Relaxed surfaces of HfZr3O8 (I-42m)

Miller indices refer to the conventional cell with roughly a = 5.1 Å, c = 10.6 Å. A slab's termination, or an adsorbate's site, needn't be the most stable one. Unless it was free, the lattice is the bulk crystal's, which may come from another functional.

A (112) slab (4 Hf, 32 O and 12 Zr atoms), relaxed in r2SCAN with the first 24 atoms held:
48
Lattice="6.3399 0 0 0 7.1905 0 0 0 25.6884" pbc="T T F"
O 1.857 0 10.477
O 1.867 3.595 10.461
O 5.497 1.788 10.789
O 5.497 5.402 10.789
Hf 0 0 11.37
Zr 3.17 1.798 11.37
Zr 0 3.595 11.37
Zr 3.17 5.393 11.37
O 4.018 0 11.954
O 4.019 3.595 11.953
O 1.302 1.798 12.266
O 1.302 5.392 12.266
O 6.168 0 13.423
O 6.158 3.595 13.438
O 3.458 1.807 13.751
O 3.458 5.383 13.751
Zr 4.301 0 14.331
Zr 1.131 1.798 14.331
Hf 4.301 3.595 14.331
Zr 1.131 5.393 14.331
O 1.98 0 14.915
O 1.98 3.595 14.916
O 5.603 1.797 15.227
O 5.603 5.393 15.227
O 3.968 0 7.563
O 3.979 3.595 7.567
O 1.171 1.819 7.8
O 1.171 5.372 7.8
Zr 2.109 0 8.398
Hf 2.122 3.595 8.409
Zr 5.196 1.803 8.503
Zr 5.196 5.388 8.503
O 6.045 0 9.068
O 6.034 3.595 9.09
O 3.33 1.803 9.334
O 3.33 5.388 9.334
O 4.142 0 16.358
O 4.131 3.595 16.366
O 1.437 1.794 16.617
O 1.437 5.396 16.617
Hf 2.292 0 17.193
Zr 2.253 3.595 17.178
Zr 5.352 1.79 17.303
Zr 5.352 5.401 17.303
O 6.328 0 17.9
O 6.304 3.595 17.903
O 3.488 1.749 18.136
O 3.488 5.442 18.136

A (111) slab (7 Hf, 56 O and 21 Zr atoms), relaxed in r2SCAN with the first 32 atoms held:
84
Lattice="7.1905 0 0 -3.5952 11.0453 0 0 0 26.7172" pbc="T T F"
Hf 0 9.875 11.232
Zr 3.595 9.875 11.232
O 0 5.317 11.574
O 3.595 5.323 11.556
O 1.797 0.324 11.747
O 5.393 0.324 11.747
Zr -1.798 6.821 12.082
Zr 1.798 6.821 12.082
O 0 7.795 12.418
O 3.595 7.796 12.417
O 1.788 2.8 12.599
O 5.402 2.8 12.599
Hf 0 3.767 12.932
Zr 3.595 3.767 12.932
O 0 10.26 13.256
O 3.595 10.254 13.274
O 1.798 5.262 13.447
O 5.392 5.262 13.447
Zr 1.798 0.713 13.782
Zr 5.393 0.713 13.782
O 0 1.688 14.118
O 3.595 1.688 14.117
O -1.807 7.738 14.299
O 1.807 7.738 14.299
Zr 0 8.705 14.632
Hf 3.595 8.705 14.632
O 3.595 4.146 14.974
O 0 4.153 14.956
O -1.797 10.199 15.146
O 1.797 10.199 15.146
Zr -1.798 5.651 15.482
Zr 1.798 5.651 15.482
O -1.818 9.661 7.392
O 1.818 9.661 7.392
Zr 0 10.774 8.011
Hf 3.595 10.755 8.025
O 1.788 1.057 8.193
O 5.402 1.057 8.193
O 0 6.668 8.209
O 3.595 6.652 8.221
Zr -1.796 7.907 8.715
Zr 1.796 7.907 8.715
O 1.81 3.99 9.098
O 5.38 3.99 9.098
O 0 9.048 9.108
O 3.595 9.039 9.123
Zr 0 4.961 9.548
Hf 3.595 4.972 9.551
O 0 0.397 9.886
O 3.595 0.396 9.891
Zr 1.798 1.893 10.138
Zr 5.393 1.893 10.138
O -1.799 6.376 10.081
O 1.799 6.376 10.081
O 0 2.857 10.567
O 3.595 2.855 10.576
O -1.784 8.859 10.844
O 1.784 8.859 10.844
O 0 6.679 15.877
O 3.595 6.675 15.868
O 1.807 1.634 16.136
O 5.384 1.634 16.136
Zr 0 2.58 16.568
Hf 3.595 2.593 16.572
O 0 9.147 16.635
O 3.595 9.145 16.626
O 1.8 4.078 16.824
O 5.39 4.078 16.824
Zr -1.792 10.556 17.168
Zr 1.792 10.556 17.168
O 0 0.496 17.61
O 3.595 0.51 17.611
O -1.792 6.484 17.594
O 1.792 6.484 17.594
Hf 0 7.604 17.978
Zr 3.595 7.62 17.996
O 0 3.419 18.521
O 3.595 3.409 18.506
O -1.785 8.849 18.5
O 1.785 8.849 18.5
Zr 1.796 4.756 18.7
Zr 5.394 4.756 18.7
O 0 5.884 19.317
O 3.595 5.865 19.32

A (107) slab (8 Hf, 64 O and 24 Zr atoms), relaxed in r2SCAN with the first 38 atoms held:
96
Lattice="5.0844 0 0 -2.5422 18.5459 0 0 0 27.3515" pbc="T T F"
O -1.264 16.076 11.442
O -1.272 13.473 11.625
Zr 0 9.524 11.71
O 3.814 5.575 11.795
O 3.807 2.984 11.974
Hf 0 17.577 12.068
O 1.264 13.623 12.162
O 1.272 11.033 12.341
Zr 2.542 7.084 12.426
O 1.271 3.135 12.511
O 1.278 0.532 12.693
Zr 2.542 15.137 12.784
O -1.264 11.197 12.874
Zr 0 4.645 13.142
O 3.813 8.594 13.057
O 3.814 0.696 13.226
O 1.264 16.652 13.406
Hf 0 12.698 13.5
O 1.264 8.745 13.593
O 1.272 6.154 13.773
Zr 2.542 2.205 13.857
O -1.272 16.802 13.942
O -1.264 14.199 14.125
Zr 2.542 10.259 14.215
O 3.82 6.318 14.306
O 3.813 3.716 14.488
Zr 2.542 18.312 14.573
O 1.272 14.363 14.658
O 1.264 11.773 14.837
Hf 0 7.819 14.931
O 1.264 3.866 15.025
O 1.272 1.276 15.204
Zr 0 15.873 15.289
O -1.272 11.923 15.374
Zr 2.542 5.38 15.647
O -1.264 9.321 15.557
O 3.82 1.439 15.737
O 1.271 17.383 15.92
O 1.642 1.804 7.571
O 3.632 9.932 7.88
O 1.342 17.887 8.214
Zr 0.58 3.226 8.466
O 1.433 7.549 8.453
O 1.737 4.758 8.798
Zr -0.395 11.331 8.813
O -1.353 15.604 8.836
Zr 2.736 0.779 8.923
O 4.31 4.854 9.24
Hf 2.583 8.93 9.246
O -1.605 12.808 9.176
O 4.106 2.239 9.408
O 0.915 12.95 9.578
Zr 2.485 16.957 9.562
Zr 0.415 6.454 9.738
O 1.177 10.357 9.739
O 1.529 2.515 10.113
Zr -0.338 14.486 10.128
O -1.234 18.415 10.093
O -1.064 7.882 10.275
O -1.369 10.53 10.446
Hf 2.852 4.176 10.503
O 1.196 15.871 10.704
O 3.84 0 10.802
Zr 2.317 12.187 10.889
O 1.432 8.119 11.062
O 1.408 5.513 11.247
Zr 0.064 1.563 11.392
Zr 2.487 13.344 15.956
O 1.141 9.376 16.1
O 1.103 6.79 16.289
Hf 0.23 2.712 16.471
O -1.313 14.903 16.563
O -1.189 17.566 16.663
O 3.908 4.348 16.908
Zr -0.308 10.725 16.861
O 3.593 7.013 17.085
Zr 2.899 0.407 17.238
O 1.043 12.397 17.243
O 1.231 15.045 17.27
O 1.359 4.525 17.613
Zr 2.124 8.447 17.617
O 1.63 1.942 17.769
Hf 2.606 16.481 17.778
O -1.54 12.663 17.962
Zr -0.05 5.965 18.139
O 3.3 10.059 18.126
O 4.16 2.079 18.177
Zr 2.932 3.543 18.532
Zr -0.186 14.137 18.456
O 1.379 17.829 18.519
O 0.806 10.153 18.558
O 1.116 7.356 18.913
Hf 1.971 11.692 18.856
O -1.35 15.574 19.138
O 3.968 4.947 19.49
O 0.927 13.096 19.78

A (116) slab (7 Hf, 56 O and 21 Zr atoms), relaxed in r2SCAN with the first 40 atoms held:
84
Lattice="7.1905 0 0 0 11.9833 0 0 0 27.8152" pbc="T T F"
Zr 0 1.315 11.554
Hf 3.595 1.315 11.554
Zr 1.798 7.307 11.554
Zr 5.393 7.307 11.554
O 0 3.387 11.687
O 3.595 3.37 11.696
O 1.788 9.617 12.2
O 5.402 9.617 12.2
O 0 7.755 12.482
O 3.595 7.756 12.481
O 1.797 2.004 12.977
O 5.393 2.004 12.977
Zr 1.798 4.071 13.121
Zr 5.393 4.071 13.121
Hf 0 10.062 13.121
Zr 3.595 10.062 13.121
O 0 0.134 13.262
O 3.595 0.151 13.254
O 1.807 6.381 13.767
O 5.383 6.381 13.767
O 0 4.52 14.048
O 3.595 4.519 14.049
O 1.798 10.751 14.543
O 5.392 10.751 14.543
Zr 1.798 0.835 14.687
Zr 5.393 0.835 14.687
Zr 0 6.827 14.687
Hf 3.595 6.827 14.687
O 0 8.899 14.821
O 3.595 8.882 14.829
O 1.788 3.145 15.333
O 5.402 3.145 15.333
O 0 1.283 15.615
O 3.595 1.284 15.615
O 1.797 7.515 16.11
O 5.393 7.515 16.11
Hf 0 3.591 16.254
Zr 3.595 3.591 16.254
Zr 1.798 9.582 16.254
Zr 5.393 9.582 16.254
O 1.812 7.843 7.511
O 5.379 7.843 7.511
Zr 0 8.157 8.377
Hf 3.595 8.171 8.42
O 0 10.149 8.737
O 3.595 10.168 8.728
O 1.78 4.146 9.17
O 5.41 4.146 9.17
O 3.595 6.64 9.921
O 0 6.656 9.938
O 1.833 8.576 9.943
O 5.357 8.576 9.943
Hf 0 4.638 10.006
Zr 3.595 4.615 9.97
Zr 1.802 10.577 10.09
Zr 5.388 10.577 10.09
O 1.812 0.916 10.551
O 5.378 0.916 10.551
O 0 11.06 11.053
O 3.595 11.054 11.06
O 1.784 5.289 11.456
O 5.406 5.289 11.456
O 3.595 5.613 16.343
O 0 5.599 16.35
O 1.799 11.834 16.747
O 5.392 11.834 16.747
O 0 9.987 17.262
O 3.595 10.009 17.264
Zr 0 0.318 17.695
Hf 3.595 0.329 17.715
Zr 1.796 6.265 17.824
Zr 5.394 6.265 17.824
O 0 2.313 17.862
O 3.595 2.324 17.863
O 1.788 4.241 17.869
O 5.403 4.241 17.869
O 3.595 6.747 18.647
O 0 6.756 18.645
O 1.841 0.719 19.07
O 5.35 0.719 19.07
Zr 1.803 2.715 19.415
Zr 5.387 2.715 19.415
O 0 3.023 20.307
O 3.595 3.057 20.309

A (215) slab (7 Hf, 56 O and 21 Zr atoms), relaxed in r2SCAN with the first 30 atoms held:
84
Lattice="9.5863 0 0 -2.8445 9.1545 0 0 0 25.403" pbc="T T F"
Hf 8.238 3.817 10.971
O 6.028 4.738 10.961
O 4.232 7.474 10.981
O 1.913 6.361 11.333
Zr 0.748 0.861 11.355
O 0.12 9.1 11.373
O 8.424 1.561 11.75
Zr 0 7.06 11.74
O -2.209 7.981 11.729
O 6.091 0.452 12.115
O 4.306 3.171 12.138
Zr 2.096 4.104 12.124
Hf 4.193 1.148 12.509
O 1.983 2.069 12.499
O 0.187 4.805 12.519
O 7.454 3.692 12.872
O 5.662 6.431 12.911
Zr 3.445 7.347 12.894
Zr 5.541 4.391 13.278
O 3.332 5.312 13.267
O 1.535 8.047 13.288
O 0.261 0.502 13.676
Zr 7.638 1.435 13.663
O -0.798 6.938 13.653
Hf 6.89 7.634 14.047
O 4.68 8.555 14.037
O 5.728 2.136 14.058
O 3.409 1.023 14.41
O 1.617 3.762 14.45
Zr -0.6 4.678 14.432
O 7.898 0.708 7.521
O 0.369 2.153 7.502
O -0.627 8.489 7.543
Zr 7.707 2.702 7.666
O 5.851 3.383 7.687
O -0.908 4.466 7.985
Hf 0.227 0.131 8.09
O 1.532 5.468 8.192
O 3.272 2.505 8.306
Zr -0.656 6.462 8.363
Zr 1.487 3.425 8.611
O 7.021 7.14 8.593
O 4.623 5.787 9.037
O 2.739 8.495 9.011
Zr 3.498 0.341 9.108
Zr 4.806 3.626 9.383
O 1.549 0.938 9.481
Hf 2.771 6.451 9.489
O 0.506 7.471 9.604
O 7.326 2.534 9.661
O 5.966 9.099 9.839
O 4.853 1.555 10.122
Zr 6.823 0.469 10.19
O 2.882 4.275 10.158
O 0.511 3.221 10.428
O -1.19 5.799 10.431
Zr 6.117 6.713 10.434
Zr 1.528 1.776 14.965
O -0.766 2.676 14.972
O 7.118 5.277 14.967
O 4.755 4.233 15.24
Zr 0.811 8.016 15.212
O 2.788 6.914 15.275
O -1.173 8.558 15.558
O 0.291 5.988 15.746
O 7.115 1.026 15.79
Zr 4.884 2.036 15.923
O 6.092 7.536 15.916
Hf 2.862 4.866 15.994
Zr 4.142 8.158 16.289
O 3.029 2.718 16.366
O 2.058 9.124 16.393
O 0.616 1.373 16.799
Zr 6.149 5.091 16.789
Hf 8.3 2.036 17.005
O 4.359 5.977 17.099
O 6.152 3.042 17.203
Zr -2.156 8.363 17.329
O -0.989 4.01 17.402
O 1.803 5.109 17.679
Zr -0.043 5.772 17.74
O 8.245 0.034 17.841
O 7.279 6.324 17.915
O -0.249 7.782 17.887

A (105) slab (12 Hf, 96 O and 36 Zr atoms), relaxed in r2SCAN with the first 54 atoms held:
144
Lattice="5.0844 0 0 0 27.4838 0 0 0 26.6186" pbc="T T F"
O 3.813 3.393 11.39
O 1.271 8.88 11.364
Hf 2.542 13.007 11.377
O 1.271 17.135 11.39
O 3.813 22.622 11.364
Hf 0 26.749 11.377
O 3.82 0.824 11.843
O 1.278 14.566 11.843
Zr 2.542 4.961 11.86
O 3.807 9.085 11.883
Zr 0 18.703 11.86
O 1.264 22.827 11.883
O 3.814 6.528 12.331
Zr 0 10.656 12.343
O 1.272 20.27 12.331
Zr 2.542 24.398 12.343
O 1.272 1.042 12.356
O 3.814 14.784 12.356
Zr 0 2.609 12.826
O 1.278 6.746 12.843
O 3.807 12.227 12.804
Zr 2.542 16.351 12.826
O 3.82 20.488 12.843
O 1.264 25.969 12.804
O 1.271 4.177 13.296
Hf 2.542 8.304 13.309
O 1.271 12.432 13.322
O 3.813 17.919 13.296
Hf 0 22.046 13.309
O 3.813 26.174 13.322
Zr 2.542 0.258 13.792
O 3.807 4.382 13.815
O 1.278 9.863 13.775
Zr 0 14 13.792
O 1.264 18.124 13.815
O 3.82 23.605 13.775
O 3.814 1.825 14.263
Zr 0 5.953 14.275
O 3.814 10.081 14.288
O 1.272 15.567 14.263
Zr 2.542 19.695 14.275
O 1.272 23.823 14.288
O 3.807 7.524 14.736
O 1.264 21.266 14.736
O 1.278 2.043 14.776
Zr 2.542 11.648 14.758
O 3.82 15.785 14.776
Zr 0 25.39 14.758
Hf 2.542 3.601 15.241
O 3.813 13.216 15.228
Hf 0 17.343 15.241
O 1.271 26.958 15.228
O 1.271 7.729 15.254
O 3.813 21.471 15.254
O 3.622 7.339 7.044
O 3.857 13.13 7.439
O 1.495 26.762 7.53
O 1.349 4.994 7.881
Hf 4.655 8.793 7.875
O 3.631 18.787 7.949
O 3.473 10.338 8.058
Zr 0.437 0.755 8.333
Zr 2.771 14.549 8.294
O 0.891 10.487 8.382
O 3.764 24.432 8.374
O 1.633 2.278 8.539
Zr 2.543 6.427 8.486
O 3.971 16.072 8.579
O 1.159 7.952 8.849
Zr 4.75 20.187 8.78
O 4.216 2.465 8.922
Zr 4.8 12.085 8.857
O 1.472 16.212 8.925
O 3.538 21.711 9.011
Zr 2.562 25.864 8.979
O 1.208 13.577 9.212
Hf 0.358 4.048 9.308
Hf 2.727 17.748 9.392
O 0.964 21.87 9.4
O 3.949 27.369 9.359
O 3.706 8.202 9.541
O 3.967 5.502 9.649
O 1.214 19.215 9.749
Zr 2.291 9.896 9.766
Zr 4.774 23.443 9.781
O 1.387 0.134 10.032
O 3.773 13.893 9.964
O 1.146 24.961 10.165
Zr 2.793 1.835 10.286
Zr 0.119 15.534 10.313
O 1.382 5.842 10.412
O 3.656 11.355 10.392
O 3.746 19.552 10.458
O 1.186 11.481 10.846
Zr 2.362 21.23 10.772
O 1.371 3.288 10.883
Zr 0.005 7.36 10.933
O 3.868 17.017 10.915
O 3.732 25.237 10.907
O 1.189 5.114 15.712
O 1.326 13.333 15.704
Zr 2.547 22.991 15.686
O 3.913 27.063 15.736
Zr 4.904 9.121 15.847
O 3.728 18.87 15.772
O 1.204 10.799 16.161
O 1.114 18.996 16.226
O 3.924 24.509 16.207
Zr 0.25 1.032 16.332
Zr 2.661 14.817 16.305
O 3.688 5.39 16.454
O 3.93 2.733 16.586
O 1.231 16.457 16.654
Zr 2.231 6.908 16.838
O 3.756 11.136 16.87
Zr 4.833 20.455 16.853
O 1.425 24.849 16.97
O 1.164 22.149 17.077
O 3.507 8.481 17.219
Hf 0.185 12.603 17.227
O 1.406 2.982 17.26
Hf 2.9 26.303 17.311
O 3.75 16.774 17.406
Zr 0.02 4.487 17.639
O 0.996 8.64 17.607
O 1.674 0.402 17.696
O 4.014 14.139 17.694
Zr 2.208 10.164 17.839
Zr 2.258 18.266 17.762
O 3.701 22.399 17.77
O 1.428 14.279 18.04
O 4.175 0.589 18.08
Zr 0 23.924 18.133
O 1.222 5.919 18.244
O 3.433 19.864 18.236
Zr 2.979 2.112 18.285
Zr 0.229 15.802 18.325
O 0.931 20.013 18.561
O 1.089 11.564 18.669
Hf 2.112 21.558 18.743
O 3.891 25.357 18.737
O 4.037 3.588 19.089
O 1.315 17.221 19.18
O 1.079 23.012 19.574

A (001) slab (2 Hf, 16 O and 6 Zr atoms), relaxed in r2SCAN with the first 8 atoms held:
24
Lattice="5.0844 0 0 0 5.0844 0 0 0 24.8863" pbc="T T F"
Zr 2.542 0 11.134
Zr 0 2.542 11.134
O 1.271 1.271 12.164
O 3.814 3.814 12.164
O 3.807 1.278 12.722
O 1.278 3.807 12.722
Zr 0 0 13.745
Hf 2.542 2.542 13.745
O 3.834 1.25 7.552
O 1.25 3.834 7.552
Zr 2.542 2.542 8.431
Hf 0 0 8.537
O 1.294 1.294 9.412
O 3.79 3.79 9.412
O 3.865 1.219 10.16
O 1.219 3.865 10.16
O 1.277 1.277 14.717
O 3.807 3.807 14.717
O 3.814 1.27 15.45
O 1.27 3.814 15.45
Zr 2.542 0 16.39
Zr 0 2.542 16.39
O 1.27 1.27 17.331
O 3.814 3.814 17.331

A (101) slab (3 Hf, 24 O and 9 Zr atoms), relaxed in r2SCAN with the first 14 atoms held:
36
Lattice="5.0844 0 0 -2.5422 5.8079 0 0 0 28.464" pbc="T T F"
O 1.264 0.366 11.821
O 3.813 0.864 12.071
Zr 0 4.695 12.522
O 1.271 2.718 12.973
O -1.278 3.216 13.223
Zr 0 1.235 13.665
O 1.278 5.056 14.119
O -1.271 5.56 14.356
Hf 2.542 3.582 14.808
O 3.814 1.605 15.259
O 1.278 2.109 15.497
Zr 2.542 0.122 15.951
O -1.278 3.949 16.392
O 1.271 4.447 16.643
O -0.881 2.636 7.508
Zr 3.094 1.109 8.265
O 1.477 5.076 8.417
O -0.956 5.438 8.731
Zr 0.067 3.574 9.012
O 1.76 2.216 9.415
O 4.262 1.514 9.783
Hf -2.39 5.549 10.158
O -1.206 3.823 10.693
O 1.316 4.259 10.948
Zr 2.58 2.335 11.404
Zr -0.03 2.485 17.079
O 1.246 0.562 17.536
O 3.765 0.993 17.789
Zr 2.424 5.038 18.313
O 3.486 3.301 18.681
O 0.888 2.619 19.058
Hf 2.519 1.225 19.456
O 1.021 5.202 19.766
O -1.401 5.541 20.07
Zr -0.478 3.697 20.225
O 3.462 2.182 20.948
